Relaxed point defects in ScPt5Ge (P4/mmm)

Each is one defect in a periodic cell, named by the atoms that it adds and removes. Nearby atoms may have rearranged, and its site needn't be the most stable one. Unless it was free, the lattice is the bulk crystal's, which may come from another functional.

One Sc vacancy (Ge8Pt40Sc7), relaxed in r2SCAN:
55
Lattice="0 -7.9103 7.2795 -7.9103 0 7.2795 -15.8206 -15.8206 14.559" pbc="T T T"
Ge -3.955 -3.955 3.64
Ge 0 -3.955 3.64
Ge -3.955 0 3.64
Pt -1.975 -3.961 5.233
Pt -3.961 -1.975 5.233
Sc -7.91 -7.91 7.28
Sc -3.946 -7.91 7.28
Pt -1.951 -5.96 7.28
Pt -5.932 -5.932 7.28
Sc -3.955 -3.955 7.28
Sc -7.91 -3.946 7.28
Pt -5.96 -1.951 7.28
Pt -7.91 -9.884 9.329
Pt -3.949 -9.886 9.326
Pt -9.884 -7.91 9.329
Pt -5.936 -7.91 9.329
Pt -7.91 -5.936 9.329
Pt -9.886 -3.949 9.326
Ge -11.865 -11.865 10.919
Ge -7.91 -11.865 10.919
Ge -11.865 -7.91 10.919
Ge -7.91 -7.91 10.949
Pt -9.886 -11.859 12.513
Pt -5.935 -11.859 12.513
Pt -11.859 -9.886 12.513
Pt -7.91 -9.877 12.538
Pt -9.877 -7.91 12.538
Pt -5.943 -7.91 12.538
Pt -11.859 -5.935 12.513
Pt -7.91 -5.943 12.538
Sc -11.874 -15.821 14.559
Pt -13.87 -13.87 14.559
Pt -9.889 -13.842 14.559
Sc -15.821 -11.874 14.559
Sc -11.865 -11.865 14.559
Pt -13.842 -9.889 14.559
Pt -9.861 -9.861 14.559
Pt -15.821 -17.788 16.58
Pt -11.871 -17.796 16.605
Pt -17.788 -15.821 16.58
Pt -13.854 -15.821 16.58
Pt -15.821 -13.854 16.58
Pt -11.871 -13.845 16.605
Pt -17.796 -11.871 16.605
Pt -13.845 -11.871 16.605
Ge -15.821 -15.821 18.169
Pt -13.845 -19.782 19.792
Pt -15.821 -17.795 19.789
Pt -17.795 -15.821 19.789
Pt -13.847 -15.821 19.789
Pt -19.782 -13.845 19.792
Pt -15.821 -13.847 19.789
Pt -17.799 -17.799 21.839
Pt -19.77 -21.756 23.885
Pt -21.756 -19.77 23.885

One Pt vacancy (Ge8Pt39Sc8), relaxed in r2SCAN:
55
Lattice="0 -7.9103 7.2795 -7.9103 0 7.2795 -15.8206 -15.8206 14.559" pbc="T T T"
Ge -3.945 -3.945 3.668
Pt -1.964 -3.951 5.248
Pt -3.951 -1.964 5.248
Pt -5.933 -5.933 7.28
Pt -7.915 -9.901 9.311
Pt -3.951 -9.901 9.311
Pt -9.901 -7.915 9.311
Pt -5.933 -7.913 9.306
Pt -7.913 -5.933 9.306
Pt -9.901 -3.951 9.311
Ge -7.921 -11.855 10.948
Ge -11.855 -7.921 10.948
Ge -7.921 -7.921 10.891
Ge -3.945 -7.921 10.891
Ge -7.921 -3.945 10.891
Pt -9.901 -11.861 12.528
Pt -5.933 -11.863 12.532
Pt -11.861 -9.901 12.528
Pt -7.915 -9.875 12.528
Pt -9.875 -7.915 12.528
Pt -5.933 -7.918 12.481
Pt -11.863 -5.933 12.532
Pt -7.918 -5.933 12.481
Sc -15.74 -15.74 14.559
Sc -11.946 -15.74 14.559
Pt -9.938 -13.843 14.559
Sc -15.74 -11.946 14.559
Sc -11.946 -11.946 14.559
Sc -7.917 -11.859 14.559
Pt -13.843 -9.938 14.559
Pt -9.888 -9.888 14.559
Sc -11.859 -7.917 14.559
Pt -15.825 -17.785 16.59
Pt -11.861 -17.785 16.59
Pt -17.785 -15.825 16.59
Pt -13.843 -15.828 16.637
Pt -15.828 -13.843 16.637
Pt -11.858 -13.843 16.637
Pt -17.785 -11.861 16.59
Pt -13.843 -11.858 16.637
Ge -15.831 -15.831 18.227
Pt -13.843 -19.768 19.761
Pt -15.825 -17.811 19.807
Pt -17.811 -15.825 19.807
Pt -13.843 -15.823 19.812
Pt -19.768 -13.843 19.761
Pt -15.823 -13.843 19.812
Pt -17.748 -21.753 21.839
Sc -19.769 -19.769 21.839
Pt -17.798 -17.798 21.839
Pt -21.753 -17.748 21.839
Sc -15.827 -15.827 21.839
Pt -19.773 -21.753 23.865
Pt -21.753 -19.773 23.865
Ge -19.765 -19.765 25.45

One Ge vacancy (Ge7Pt40Sc8), relaxed in r2SCAN:
55
Lattice="0 -7.9103 7.2795 -7.9103 0 7.2795 -15.8206 -15.8206 14.559" pbc="T T T"
Ge -3.955 -3.955 3.64
Pt -1.974 -3.953 5.233
Pt -3.953 -1.974 5.233
Sc -3.955 -7.91 7.28
Pt -5.941 -5.941 7.27
Sc -7.91 -3.955 7.28
Sc -3.955 -3.955 7.28
Pt -7.91 -9.895 9.332
Pt -3.953 -9.884 9.326
Pt -9.895 -7.91 9.332
Pt -5.926 -7.91 9.332
Pt -7.91 -5.926 9.332
Pt -9.884 -3.953 9.326
Ge -11.865 -11.865 10.919
Ge -7.91 -7.91 10.919
Pt -9.884 -11.868 12.512
Pt -5.936 -11.868 12.512
Pt -11.868 -9.884 12.512
Pt -7.91 -9.895 12.506
Pt -9.895 -7.91 12.506
Pt -5.926 -7.91 12.506
Pt -11.868 -5.936 12.512
Pt -7.91 -5.926 12.506
Pt -9.879 -13.852 14.55
Pt -13.852 -9.879 14.55
Sc -15.821 -15.821 14.586
Sc -11.865 -15.821 14.559
Pt -13.852 -13.852 14.568
Sc -15.821 -11.865 14.559
Sc -11.865 -11.865 14.559
Pt -9.879 -9.879 14.568
Pt -11.868 -17.795 16.606
Pt -11.868 -13.847 16.606
Pt -17.795 -11.868 16.606
Pt -13.847 -11.868 16.606
Pt -15.821 -17.739 16.663
Pt -17.739 -15.821 16.663
Pt -13.902 -15.821 16.663
Pt -15.821 -13.902 16.663
Ge -15.821 -19.727 18.199
Ge -19.727 -15.821 18.199
Ge -11.914 -15.821 18.199
Ge -15.821 -11.914 18.199
Pt -15.821 -17.739 19.735
Pt -17.739 -15.821 19.735
Pt -13.902 -15.821 19.735
Pt -15.821 -13.902 19.735
Pt -13.847 -19.774 19.792
Pt -19.774 -13.847 19.792
Pt -17.79 -21.762 21.848
Pt -21.762 -17.79 21.848
Pt -17.79 -17.79 21.829
Sc -15.821 -15.821 21.812
Pt -19.774 -21.757 23.885
Pt -21.757 -19.774 23.885
